Relaxed point defects in Mo7S14Sb8 (P3)

Each is one defect in a periodic cell, named by the atoms that it adds and removes. Nearby atoms may have rearranged, and its site needn't be the most stable one. Unless it was free, the lattice is the bulk crystal's, which may come from another functional.

One interstitial Mo atom (Mo22S42Sb24, charge -2), loosely relaxed in r2SCAN+rVV10:
88
Lattice="8.3551 0 -11.6907 -4.1776 7.2358 -11.6907 4.1776 7.2358 11.6907" pbc="T T T"
Sb 3.89 7.538 -18.208
Sb 1.748 6.162 -16.808
Sb 6.016 6.323 -16.66
S 6.068 2.629 -13.233
S 5.45 5.736 -13.194
S 2.499 6.765 -13.217
S -0.497 7.806 -13.239
S 4.842 8.842 -13.174
S 1.915 9.862 -13.18
S 7.25 10.917 -13.232
Mo 7.856 2.978 -11.664
Mo 4.879 4.002 -11.655
Mo 1.884 5.036 -11.665
Mo -1.095 6.076 -11.676
Mo 7.254 6.08 -11.66
Mo 1.294 8.124 -11.659
Mo 6.667 9.197 -11.677
Mo 4.251 7.104 -11.626
Mo 3.67 10.221 -11.611
Mo 6.068 12.285 -11.634
S 6.075 2.615 -10.091
S 3.086 3.655 -10.107
S 0.09 4.691 -10.109
S 8.448 4.703 -10.094
S 5.473 5.724 -10.079
S 2.458 6.745 -10.081
S -0.514 7.8 -10.125
S 7.859 7.814 -10.136
S 7.284 10.9 -10.109
S 6.663 14.015 -10.059
S 4.904 8.826 -10.012
S 1.851 9.811 -9.963
S 4.272 11.962 -9.925
Mo 3.695 10.188 -8.461
Sb 1.471 11.377 -7.175
Sb 3.874 7.486 -7.064
Sb 6.059 11.166 -7.01
Sb -0.318 7.45 -6.694
Sb 8.195 7.406 -6.71
Sb 1.786 3.792 -6.64
Sb 10.172 3.811 -6.57
Sb 5.998 3.937 -6.623
Sb 3.772 10.002 -5.603
Sb 1.88 6.324 -5.238
Sb 5.953 6.46 -5.19
Sb 8.006 9.871 -5.218
Sb -0.123 9.874 -5.141
Sb -0.329 2.725 -4.975
Sb 3.926 2.696 -5.026
Sb 10.188 6.234 -4.978
Sb 8.026 2.75 -4.934
S -0.507 7.8 -1.555
S 4.876 8.818 -1.551
S 1.89 9.87 -1.56
S 4.278 11.933 -1.551
S 0.695 1.592 -1.53
S 3.098 3.675 -1.52
S 0.096 4.703 -1.537
S 8.458 4.671 -1.486
S 5.478 5.716 -1.511
S 2.497 6.756 -1.538
S 10.851 6.768 -1.506
S 7.871 7.781 -1.544
S 7.268 10.91 -1.542
S 1.281 12.974 -1.528
Mo 2.481 1.949 0.023
Mo 1.885 5.046 0.033
Mo 4.271 7.107 0.034
Mo 1.296 8.143 0.005
Mo 9.653 8.144 0.032
Mo 6.668 9.177 0.005
Mo 3.681 10.207 0.012
Mo 0.701 11.244 0.016
Mo 4.891 4.009 0.066
Mo 7.27 6.061 0.051
Mo 0.099 14.352 0.053
S 0.697 1.612 1.605
S 3.082 3.671 1.597
S 5.476 5.742 1.612
S 2.474 6.768 1.596
S 7.848 7.813 1.567
S 4.88 8.839 1.579
S 1.892 9.856 1.572
S 1.301 12.96 1.594
Sb 8.138 7.552 5.002
Sb 3.876 7.546 5.112
Sb 1.819 11.182 5.062
Sb 6.05 6.256 6.505

One interstitial Mo atom (Mo22S42Sb24, charge -4), loosely relaxed in r2SCAN+rVV10:
88
Lattice="8.3551 0 -11.6907 -4.1776 7.2358 -11.6907 4.1776 7.2358 11.6907" pbc="T T T"
Sb 3.854 7.047 -18.395
Sb 5.98 5.872 -16.9
Sb 3.761 9.463 -16.755
S 6.089 2.846 -13.29
S 3.098 3.887 -13.268
S 4.913 9.024 -13.264
S 7.285 11.112 -13.269
S 5.474 5.946 -13.246
S 2.473 7.019 -13.173
S -0.431 8.015 -13.164
S 1.892 10.015 -13.184
Mo 7.873 3.175 -11.708
Mo 4.89 4.214 -11.703
Mo 1.88 5.237 -11.69
Mo -1.055 6.266 -11.664
Mo 7.282 6.278 -11.693
Mo 4.311 7.348 -11.676
Mo 6.689 9.386 -11.697
Mo 3.737 10.391 -11.703
Mo 6.087 12.491 -11.707
Mo 1.306 8.342 -11.553
S 6.083 2.822 -10.163
S 3.111 3.863 -10.142
S 0.121 4.889 -10.093
S 8.468 4.893 -10.128
S -2.872 5.928 -10.112
S 5.501 5.926 -10.123
S 7.88 8.011 -10.145
S 4.906 9.045 -10.1
S 7.287 11.115 -10.136
S 4.307 12.136 -10.136
S 1.967 10.152 -9.959
S 2.557 6.891 -9.948
S -0.581 8.006 -9.911
Mo 1.331 8.345 -8.691
Sb 3.55 7.241 -6.954
Sb 1.76 3.418 -6.696
Sb 10.051 10.643 -6.696
Sb 10.112 3.302 -6.636
Sb 5.914 3.529 -6.64
Sb 7.989 6.974 -6.625
Sb 1.681 10.404 -6.622
Sb 5.909 10.56 -6.625
Sb -0.01 7.105 -6.504
Sb 10.183 5.806 -5.154
Sb 1.778 13.096 -5.205
Sb 3.83 2.168 -5.13
Sb 5.959 13.003 -5.091
Sb 2.051 5.745 -4.992
Sb 3.833 9.37 -4.999
Sb 8.036 9.418 -5.034
Sb 6.046 5.798 -4.904
Sb -0.398 9.454 -4.853
S 3.101 3.877 -1.564
S 0.122 4.901 -1.577
S 8.464 4.898 -1.577
S 2.519 6.97 -1.566
S 10.879 6.972 -1.585
S -0.483 7.994 -1.571
S 7.87 7.987 -1.587
S 4.9 9.035 -1.562
S 1.917 10.078 -1.587
S 4.29 12.143 -1.566
S 0.743 1.787 -1.548
S 5.48 5.924 -1.537
S 1.329 13.194 -1.545
Mo 0.11 0.079 0.014
Mo 2.512 2.184 0.024
Mo 4.855 4.2 0.009
Mo 1.905 5.25 0.001
Mo 7.281 6.276 -0.002
Mo 4.293 7.324 0.017
Mo 1.312 8.349 -0.022
Mo 9.669 8.349 -0.04
Mo 6.689 9.382 -0.018
Mo 3.703 10.417 -0.005
Mo 0.718 11.453 -0.011
S 7.885 8.011 1.532
S 1.909 10.062 1.533
S 0.7 1.808 1.572
S 3.104 3.89 1.602
S 5.489 5.936 1.569
S 2.491 6.977 1.56
S 10.839 6.975 1.55
S 4.9 9.045 1.566
Sb 8.101 6.979 4.949
Sb 3.888 7.056 4.904
Sb 3.824 9.442 6.562

One interstitial Mo atom (Mo22S42Sb24, charge +1, atomic moments summing to 0.7 μB), relaxed in r2SCAN+rVV10:
88
Lattice="8.3551 0 -11.6907 -4.1776 7.2358 -11.6907 4.1776 7.2358 11.6907" pbc="T T T"
Sb 4.195 7.233 -18.025
Sb 2.137 5.878 -16.502
Sb 6.38 6.122 -16.482
Sb 4.028 9.693 -16.491
Mo 4.179 7.235 -15.023
S 5.971 2.742 -13.291
S 2.977 3.775 -13.313
S 5.326 5.841 -13.344
S 2.399 6.94 -13.347
S -0.613 7.93 -13.291
S 7.771 7.927 -13.309
S 4.815 8.924 -13.344
S 7.171 11.038 -13.291
Mo 1.808 5.172 -11.759
Mo 7.15 6.217 -11.757
Mo 3.572 10.322 -11.76
Mo 8.353 0.002 -11.684
Mo 7.753 3.103 -11.722
Mo 4.753 4.12 -11.742
Mo -1.192 6.207 -11.722
Mo 4.178 7.237 -11.724
Mo 1.19 8.296 -11.744
Mo 6.586 9.298 -11.739
Mo 5.967 12.402 -11.722
S 5.957 2.756 -10.171
S 2.98 3.806 -10.18
S 0.02 4.835 -10.17
S 8.334 4.836 -10.167
S 5.364 5.849 -10.188
S 2.38 6.9 -10.19
S -0.594 7.934 -10.17
S 7.742 7.918 -10.178
S 4.779 8.961 -10.188
S 1.801 9.988 -10.182
S 7.165 11.024 -10.17
S 4.173 12.038 -10.17
Sb 2.031 3.523 -6.652
Sb 4.187 7.222 -6.707
Sb 8.465 7.21 -6.667
Sb 2.042 10.933 -6.661
Sb 6.192 3.618 -6.555
Sb 6.276 10.78 -6.562
Sb 0.061 7.259 -6.53
Sb 2.169 5.946 -5.055
Sb 6.31 6.108 -5.076
Sb 4.081 9.628 -5.074
Sb -0.086 2.418 -5.016
Sb 10.495 5.953 -5.036
Sb 8.344 9.565 -4.965
Sb 0.047 9.68 -4.957
Sb 2.142 13.319 -5.016
Sb 4.11 2.443 -4.943
S 0.598 1.709 -1.565
S 5.96 2.772 -1.625
S 2.972 3.801 -1.588
S 0.005 4.822 -1.604
S 8.352 4.831 -1.606
S 5.357 5.866 -1.573
S 2.397 6.901 -1.57
S 10.751 6.899 -1.567
S 7.754 7.914 -1.588
S 4.774 8.943 -1.571
S 1.8 9.996 -1.589
S 4.173 12.057 -1.605
S 1.181 13.101 -1.566
Mo 2.383 2.075 -0.022
Mo 4.774 4.136 -0.035
Mo 1.784 5.176 -0.023
Mo 7.158 6.198 -0.025
Mo 4.175 7.236 0.002
Mo 1.191 8.271 -0.03
Mo 9.543 8.266 -0.023
Mo 6.562 9.305 -0.033
Mo 3.585 10.339 -0.026
Mo 0.602 11.372 -0.024
S 2.988 3.799 1.535
S 5.375 5.845 1.549
S 7.747 7.927 1.535
S 4.778 8.971 1.55
S 1.792 9.988 1.534
S 0.593 1.738 1.553
S 2.372 6.894 1.552
S 10.728 6.884 1.553
S 1.205 13.09 1.553
Sb 4.203 7.236 5.048
Sb 2.014 3.46 5.179
Sb 8.521 7.246 5.199
Sb 1.987 10.977 5.188

One interstitial Mo atom (Mo22S42Sb24, charge -1, atomic moments summing to 0.7 μB), loosely relaxed in r2SCAN+rVV10:
88
Lattice="8.3551 0 -11.6907 -4.1776 7.2358 -11.6907 4.1776 7.2358 11.6907" pbc="T T T"
Sb 3.858 7.558 -18.233
Sb 1.737 6.182 -16.8
Sb 5.979 6.357 -16.677
S 6.072 2.617 -13.222
S 5.459 5.722 -13.193
S 2.505 6.759 -13.218
S -0.49 7.799 -13.234
S 4.856 8.827 -13.187
S 1.914 9.861 -13.183
S 7.254 10.912 -13.227
Mo 7.86 2.967 -11.655
Mo 1.891 5.029 -11.666
Mo -1.09 6.067 -11.674
Mo 7.261 6.068 -11.659
Mo 1.306 8.123 -11.658
Mo 6.675 9.184 -11.678
Mo 4.882 3.993 -11.65
Mo 4.265 7.097 -11.627
Mo 3.682 10.199 -11.619
Mo 6.07 12.262 -11.623
S 6.075 2.611 -10.086
S 3.086 3.647 -10.106
S 0.098 4.684 -10.109
S 8.452 4.695 -10.088
S 5.477 5.715 -10.077
S 2.469 6.738 -10.086
S -0.502 7.788 -10.126
S 7.865 7.804 -10.138
S 7.292 10.881 -10.103
S 6.668 13.998 -10.059
S 4.918 8.815 -10.021
S 1.886 9.81 -9.992
S 4.266 11.923 -9.963
Mo 3.71 10.147 -8.406
Sb 3.843 7.494 -7.1
Sb 1.489 11.379 -7.126
Sb 6.042 11.215 -7.043
Sb 8.175 7.403 -6.753
Sb -0.347 7.489 -6.694
Sb 1.769 3.827 -6.626
Sb 10.176 3.841 -6.56
Sb 5.974 3.984 -6.621
Sb 3.769 10.021 -5.593
Sb 7.981 9.884 -5.29
Sb 1.861 6.372 -5.245
Sb 5.917 6.529 -5.209
Sb -0.132 9.897 -5.124
Sb -0.352 2.746 -4.967
Sb 3.918 2.718 -5.017
Sb 8.018 2.763 -4.953
Sb 10.161 6.271 -4.989
S -0.5 7.784 -1.557
S 1.896 9.861 -1.559
S 4.283 11.926 -1.551
S 0.7 1.583 -1.522
S 3.103 3.668 -1.512
S 0.104 4.689 -1.53
S 8.46 4.666 -1.487
S 5.481 5.706 -1.51
S 2.503 6.744 -1.532
S 10.853 6.753 -1.492
S 7.873 7.772 -1.536
S 4.88 8.81 -1.549
S 7.273 10.896 -1.539
S 1.285 12.968 -1.524
Mo 2.489 1.94 0.029
Mo 1.892 5.037 0.041
Mo 4.278 7.102 0.036
Mo 1.3 8.134 0.004
Mo 9.655 8.134 0.041
Mo 6.668 9.166 0.01
Mo 3.687 10.2 0.013
Mo 0.708 11.235 0.02
Mo 4.896 4.003 0.071
Mo 7.268 6.057 0.052
Mo 0.107 14.342 0.06
S 0.706 1.602 1.611
S 3.087 3.661 1.605
S 5.477 5.738 1.615
S 2.479 6.765 1.595
S 7.849 7.804 1.574
S 4.881 8.833 1.583
S 1.898 9.845 1.574
S 1.308 12.951 1.598
Sb 8.129 7.572 5.013
Sb 1.825 11.216 5.042
Sb 3.858 7.573 5.116
Sb 6.032 6.291 6.513

One interstitial Mo atom (Mo22S42Sb24, charge -3, atomic moments summing to 0.7 μB), loosely relaxed in r2SCAN+rVV10:
88
Lattice="8.3551 0 -11.6907 -4.1776 7.2358 -11.6907 4.1776 7.2358 11.6907" pbc="T T T"
Sb 3.853 7.042 -18.403
Sb 6 5.871 -16.896
Sb 3.75 9.456 -16.76
S 6.088 2.848 -13.285
S 3.096 3.89 -13.26
S 4.91 9.025 -13.261
S 7.284 11.114 -13.268
S 5.47 5.949 -13.241
S 2.468 7.02 -13.163
S -0.427 8.016 -13.157
S 1.894 10.016 -13.181
Mo 7.875 3.179 -11.707
Mo 4.892 4.215 -11.699
Mo 1.879 5.24 -11.681
Mo -1.05 6.266 -11.659
Mo 7.283 6.281 -11.694
Mo 4.306 7.356 -11.67
Mo 6.689 9.389 -11.698
Mo 3.741 10.397 -11.704
Mo 6.086 12.493 -11.708
Mo 1.309 8.349 -11.542
S 6.085 2.822 -10.162
S 3.113 3.864 -10.138
S 0.12 4.889 -10.086
S 8.469 4.897 -10.131
S -2.87 5.927 -10.114
S 5.502 5.932 -10.125
S 7.879 8.014 -10.147
S 4.906 9.052 -10.099
S 7.287 11.118 -10.14
S 4.308 12.141 -10.137
S 1.97 10.166 -9.965
S 2.561 6.896 -9.935
S -0.574 8.016 -9.918
Mo 1.332 8.369 -8.68
Sb 3.582 7.188 -6.95
Sb 1.748 3.415 -6.699
Sb 10.075 10.635 -6.69
Sb 10.111 3.311 -6.636
Sb 5.889 3.524 -6.641
Sb 7.997 6.982 -6.643
Sb 1.669 10.336 -6.596
Sb 5.9 10.571 -6.643
Sb -0.029 7.122 -6.517
Sb 1.794 13.009 -5.303
Sb 3.821 2.177 -5.115
Sb 10.172 5.806 -5.142
Sb 8.021 9.415 -5.05
Sb 5.975 13.006 -5.072
Sb 2.008 5.744 -5.002
Sb 3.859 9.318 -5.009
Sb 6.039 5.816 -4.923
Sb -0.426 9.447 -4.836
S 3.102 3.876 -1.563
S 0.122 4.902 -1.577
S 8.464 4.902 -1.579
S 2.519 6.971 -1.565
S 10.88 6.975 -1.581
S -0.484 7.995 -1.572
S 7.869 7.992 -1.585
S 4.899 9.037 -1.558
S 1.919 10.08 -1.585
S 4.293 12.146 -1.559
S 0.744 1.791 -1.545
S 5.481 5.927 -1.538
S 1.334 13.196 -1.543
Mo 0.116 0.082 0.016
Mo 2.514 2.187 0.025
Mo 4.857 4.205 0.009
Mo 1.906 5.252 -0.001
Mo 7.282 6.279 -0.003
Mo 4.294 7.326 0.015
Mo 1.311 8.351 -0.024
Mo 9.668 8.351 -0.037
Mo 6.686 9.384 -0.014
Mo 3.703 10.419 -0.001
Mo 0.718 11.455 -0.014
S 10.841 6.976 1.548
S 7.882 8.013 1.533
S 1.906 10.064 1.531
S 0.701 1.812 1.572
S 3.103 3.894 1.599
S 5.489 5.939 1.568
S 2.49 6.979 1.557
S 4.898 9.045 1.567
Sb 8.135 6.992 4.937
Sb 3.875 7.058 4.904
Sb 3.833 9.44 6.587

One interstitial Sb atom (Mo21S42Sb25, charge +1), loosely relaxed in r2SCAN+rVV10:
88
Lattice="8.3551 0 -11.6907 -4.1776 7.2358 -11.6907 4.1776 7.2358 11.6907" pbc="T T T"
Mo 4.175 7.24 -23.345
Sb 4.391 5.79 -18.896
Sb 3.042 8.21 -18.846
Sb 6.426 6.003 -16.897
Sb 2.23 6.02 -16.806
Sb 4.099 9.737 -16.7
S 5.983 2.759 -13.258
S 2.982 3.796 -13.266
S 5.372 5.862 -13.256
S 2.392 6.896 -13.251
S -0.599 7.931 -13.265
S 7.762 7.916 -13.267
S 4.778 8.951 -13.253
S 1.795 9.995 -13.267
S 7.164 11.03 -13.278
Mo 7.758 3.106 -11.673
Mo 4.777 4.141 -11.706
Mo 1.792 5.172 -11.696
Mo -1.181 6.207 -11.707
Mo 7.161 6.203 -11.692
Mo 4.18 7.237 -11.688
Mo 1.196 8.271 -11.702
Mo 6.566 9.304 -11.711
Mo 3.584 10.337 -11.7
Mo 5.965 12.402 -11.712
S 7.162 11.024 -10.158
S 5.954 2.765 -10.133
S 2.994 3.8 -10.143
S 0.004 4.827 -10.133
S 8.353 4.834 -10.116
S 5.371 5.857 -10.128
S 2.387 6.893 -10.129
S -0.593 7.929 -10.143
S 7.748 7.935 -10.143
S 4.78 8.964 -10.133
S 1.796 9.981 -10.143
S 4.18 12.057 -10.136
Sb 0.187 7.224 -6.744
Sb 2.081 10.931 -6.652
Sb 2.047 3.563 -6.577
Sb 8.455 7.244 -6.606
Sb 6.201 10.723 -6.613
Sb 4.23 7.278 -6.539
Sb 6.202 3.961 -6.414
Sb -0.011 9.629 -5.126
Sb 4.166 2.479 -4.959
Sb 2.122 5.996 -5
Sb 10.501 5.953 -5.009
Sb 8.394 9.65 -5.009
Sb 4.047 9.686 -4.96
Sb 0.109 2.296 -4.851
Sb 2.183 13.209 -4.891
Sb 6.361 6.34 -4.844
S 2.981 3.798 -1.559
S 0.005 4.82 -1.558
S 8.35 4.826 -1.582
S 7.76 7.927 -1.564
S 1.796 9.991 -1.575
S 4.183 12.058 -1.578
S 0.599 1.714 -1.517
S 5.357 5.859 -1.541
S 2.398 6.897 -1.537
S 10.754 6.91 -1.547
S 4.778 8.945 -1.545
S 1.18 13.108 -1.545
Mo 2.392 2.072 0.007
Mo 4.78 4.132 0
Mo 1.791 5.174 0.012
Mo 7.162 6.203 -0.003
Mo 4.178 7.239 0.029
Mo 1.191 8.271 -0.003
Mo 9.546 8.278 0.001
Mo 6.565 9.311 -0.003
Mo 3.582 10.34 -0.005
Mo 0.598 11.368 -0.013
S 1.786 9.991 1.549
S 1.22 13.087 1.549
S 0.601 1.735 1.593
S 2.999 3.796 1.56
S 5.381 5.85 1.574
S 2.379 6.899 1.583
S 10.716 6.874 1.559
S 7.748 7.933 1.553
S 4.776 8.974 1.575
Sb 2.027 3.591 5.011
Sb 8.358 7.287 5.094
Sb 2.311 10.658 5.144
Sb 4.32 7.178 5.175

One interstitial Sb atom (Mo21S42Sb25, charge +3), loosely relaxed in r2SCAN+rVV10:
88
Lattice="8.3551 0 -11.6907 -4.1776 7.2358 -11.6907 4.1776 7.2358 11.6907" pbc="T T T"
Mo 4.18 7.236 -23.36
Sb 4.196 7.238 -19.134
Sb 2.201 6.003 -17.399
Sb 6.218 6.11 -17.365
Sb 4.1 9.542 -17.334
Sb 4.166 7.175 -15.539
S 5.97 2.761 -13.248
S 2.981 3.792 -13.231
S 5.37 5.862 -13.19
S 2.397 6.894 -13.187
S -0.585 7.923 -13.241
S 7.761 7.92 -13.233
S 4.777 8.951 -13.19
S 1.8 9.992 -13.23
S 7.157 11.023 -13.242
Mo 7.76 3.107 -11.688
Mo 4.774 4.126 -11.667
Mo 1.793 5.164 -11.651
Mo -1.184 6.203 -11.681
Mo 7.173 6.204 -11.655
Mo 1.193 8.275 -11.657
Mo 6.575 9.303 -11.663
Mo 3.579 10.34 -11.651
Mo 5.968 12.402 -11.681
Mo 4.181 7.235 -11.616
S 5.973 2.743 -10.127
S 2.996 3.786 -10.104
S -0.005 4.824 -10.1
S 8.364 4.816 -10.104
S 5.384 5.84 -10.08
S 2.376 6.889 -10.072
S -0.607 7.931 -10.118
S 7.763 7.931 -10.108
S 4.785 8.973 -10.077
S 1.788 9.99 -10.104
S 7.177 11.035 -10.121
S 4.185 12.067 -10.099
Sb 6.035 3.773 -6.661
Sb 6.226 10.533 -6.667
Sb 1.972 3.581 -6.578
Sb 8.427 7.195 -6.589
Sb 0.257 7.389 -6.612
Sb 2.074 10.942 -6.552
Sb 4.152 7.228 -6.514
Sb 10.455 5.934 -4.963
Sb 6.325 6.071 -4.951
Sb -0.117 2.443 -4.929
Sb 4.105 2.461 -4.943
Sb 2.079 5.953 -4.914
Sb 8.34 9.594 -4.937
Sb 0.023 9.705 -4.902
Sb 4.097 9.675 -4.925
Sb 2.165 13.326 -4.911
S 2.993 3.801 -1.554
S 7.749 7.919 -1.552
S 1.805 9.984 -1.555
S 0.607 1.716 -1.541
S 0.005 4.834 -1.55
S 8.35 4.817 -1.544
S 5.364 5.864 -1.521
S 2.406 6.899 -1.522
S 10.749 6.896 -1.543
S 4.78 8.943 -1.52
S 4.19 12.056 -1.545
S 1.191 13.093 -1.539
Mo 2.398 2.071 0.003
Mo 4.782 4.135 0.018
Mo 1.794 5.171 0.018
Mo 7.163 6.2 0.022
Mo 1.196 8.266 0.016
Mo 9.546 8.273 0
Mo 6.565 9.306 0.021
Mo 3.585 10.337 0.021
Mo 0.599 11.362 -0.001
Mo 4.181 7.236 0.052
S 0.605 1.738 1.563
S 2.994 3.794 1.562
S 5.382 5.851 1.599
S 2.38 6.888 1.599
S 10.73 6.894 1.568
S 7.757 7.931 1.563
S 4.778 8.969 1.6
S 1.789 9.985 1.559
S 1.202 13.079 1.565
Sb 2.25 3.624 5.003
Sb 8.229 7.375 5.02
Sb 2.009 10.666 4.993
Sb 4.199 7.235 5.181

One interstitial Sb atom (Mo21S42Sb25, charge -1), loosely relaxed in r2SCAN+rVV10:
88
Lattice="8.3551 0 -11.6907 -4.1776 7.2358 -11.6907 4.1776 7.2358 11.6907" pbc="T T T"
Sb 4.059 5.936 -18.604
Sb 6.342 6.057 -16.846
Sb 4.077 9.646 -16.739
Sb 2.096 5.725 -16.513
S 6.007 2.759 -13.275
S 3.002 3.792 -13.276
S 5.393 5.871 -13.27
S 2.42 6.9 -13.264
S -0.567 7.912 -13.287
S 7.785 7.926 -13.276
S 4.806 8.962 -13.257
S 1.83 9.999 -13.28
S 7.189 11.037 -13.271
Mo 7.797 3.095 -11.702
Mo 4.801 4.147 -11.726
Mo 1.818 5.176 -11.709
Mo -1.17 6.207 -11.702
Mo 7.185 6.205 -11.711
Mo -4.137 7.246 -11.678
Mo 4.204 7.244 -11.696
Mo 1.224 8.272 -11.719
Mo 6.593 9.309 -11.709
Mo 3.612 10.342 -11.7
Mo 5.995 12.408 -11.705
S 3.024 3.808 -10.151
S -0.575 7.946 -10.163
S 7.773 7.929 -10.154
S 1.815 9.982 -10.155
S 5.992 2.778 -10.147
S 0.031 4.833 -10.138
S 8.382 4.826 -10.14
S 5.397 5.857 -10.144
S 2.407 6.898 -10.14
S 4.804 8.965 -10.134
S 7.187 11.029 -10.141
S 4.207 12.063 -10.132
Sb 7.264 1.278 -7.471
Sb 0.083 7.183 -6.778
Sb 2.058 3.453 -6.552
Sb 4.126 7.203 -6.563
Sb 8.393 7.229 -6.607
Sb 2.053 10.967 -6.649
Sb 6.053 10.63 -6.468
Sb 6.131 3.944 -6.216
Sb -0.04 9.622 -5.186
Sb 2.028 5.918 -5.053
Sb 10.49 5.981 -5.044
Sb 8.342 9.608 -4.992
Sb -0.003 2.293 -4.929
Sb 3.855 9.537 -4.941
Sb 2.08 13.251 -4.926
Sb 4.117 2.428 -4.808
Sb 6.291 6.437 -4.81
S 0.626 1.709 -1.572
S 3.013 3.814 -1.591
S 0.031 4.824 -1.582
S 8.381 4.832 -1.578
S 2.425 6.907 -1.556
S 10.78 6.908 -1.551
S 7.789 7.928 -1.562
S 4.809 8.952 -1.55
S 1.818 10.002 -1.575
S 4.2 12.06 -1.582
S 1.209 13.097 -1.551
S 5.392 5.866 -1.548
Mo 2.421 2.075 -0.05
Mo 4.808 4.134 -0.019
Mo 1.819 5.176 -0.01
Mo 7.19 6.209 -0.001
Mo 4.205 7.241 0.018
Mo 1.216 8.274 -0.013
Mo 9.577 8.286 -0.001
Mo 6.595 9.311 -0.001
Mo 3.609 10.34 -0.007
Mo 0.62 11.38 -0.003
S 3.021 3.79 1.531
S 1.811 9.991 1.546
S 0.65 1.737 1.553
S 5.401 5.848 1.565
S 2.402 6.896 1.566
S 10.766 6.898 1.56
S 7.783 7.937 1.563
S 4.804 8.972 1.572
S 1.233 13.098 1.57
Sb 1.964 3.607 5.033
Sb 4.258 7.194 5.099
Sb 2.174 10.769 5.134
Sb 8.651 7.292 5.244

One interstitial Sb atom (Mo21S42Sb25, charge -3), loosely relaxed in r2SCAN+rVV10:
88
Lattice="8.3551 0 -11.6907 -4.1776 7.2358 -11.6907 4.1776 7.2358 11.6907" pbc="T T T"
Sb 4.199 7.194 -17.478
Sb 4.159 9.945 -16.426
Sb 6.561 5.926 -16.305
S 5.965 2.769 -13.322
S 2.979 3.805 -13.297
S 5.356 5.877 -13.272
S 2.413 6.903 -13.294
S -0.593 7.919 -13.349
S 7.764 7.933 -13.303
S 4.783 8.951 -13.269
S 1.813 10.018 -13.326
S 7.149 11.039 -13.296
Mo 7.762 3.109 -11.776
Mo -1.194 6.219 -11.753
Mo 1.195 8.284 -11.781
Mo 4.779 4.149 -11.735
Mo 1.784 5.187 -11.731
Mo 7.159 6.216 -11.733
Mo 4.185 7.246 -11.692
Mo 6.568 9.311 -11.726
Mo 3.589 10.349 -11.733
Mo 5.974 12.424 -11.72
S 5.985 2.763 -10.187
S 2.994 3.813 -10.175
S 8.353 4.821 -10.176
S -0.01 4.856 -10.155
S 2.367 6.918 -10.159
S -0.605 7.945 -10.189
S 7.751 7.935 -10.169
S 1.787 9.988 -10.196
S 7.18 11.042 -10.174
S 4.182 12.07 -10.158
S 5.38 5.856 -10.144
S 4.778 8.979 -10.144
Sb -2.228 7.771 -7.849
Sb 8.483 7.205 -6.731
Sb 2.096 3.548 -6.59
Sb 6.28 3.617 -6.561
Sb 4.057 7.134 -6.6
Sb 6.147 10.818 -6.565
Sb 2.03 10.896 -6.637
Sb 0.176 7.27 -6.28
Sb -0.115 2.35 -5.155
Sb 2.13 13.378 -5.168
Sb 6.319 6.13 -5.123
Sb 8.371 9.634 -5.133
Sb 4.18 2.377 -5.001
Sb 10.466 6.054 -5.009
Sb 4.05 9.588 -5.036
Sb -0.021 9.843 -4.894
Sb 2.413 5.721 -4.728
Sb 5.845 12.943 -4.661
S 0.609 1.721 -1.637
S 2.992 3.814 -1.622
S 0.005 4.844 -1.622
S 8.36 4.847 -1.599
S 5.363 5.886 -1.591
S 2.399 6.918 -1.584
S 10.747 6.905 -1.598
S 7.757 7.93 -1.604
S 4.784 8.96 -1.568
S 1.809 9.99 -1.607
S 4.183 12.057 -1.609
S 1.189 13.095 -1.625
Mo 0.014 0.019 -0.052
Mo 2.392 2.061 -0.072
Mo 4.785 4.147 -0.055
Mo 0.601 11.373 -0.067
Mo 1.792 5.179 -0.045
Mo 7.16 6.217 -0.027
Mo 4.179 7.247 -0.004
Mo 1.19 8.28 -0.029
Mo 9.556 8.283 -0.047
Mo 6.574 9.317 -0.032
Mo 3.581 10.354 -0.02
S 0.615 1.731 1.515
S 2.995 3.784 1.502
S 5.372 5.851 1.544
S 2.374 6.892 1.541
S 10.758 6.915 1.53
S 7.769 7.943 1.524
S 4.782 8.981 1.549
S 1.783 10.004 1.528
S 1.202 13.111 1.514
Sb 4.086 7.187 4.931
Sb 2.023 3.452 5.044
Sb 8.556 7.194 5.079
Sb 2.068 11.084 5.065
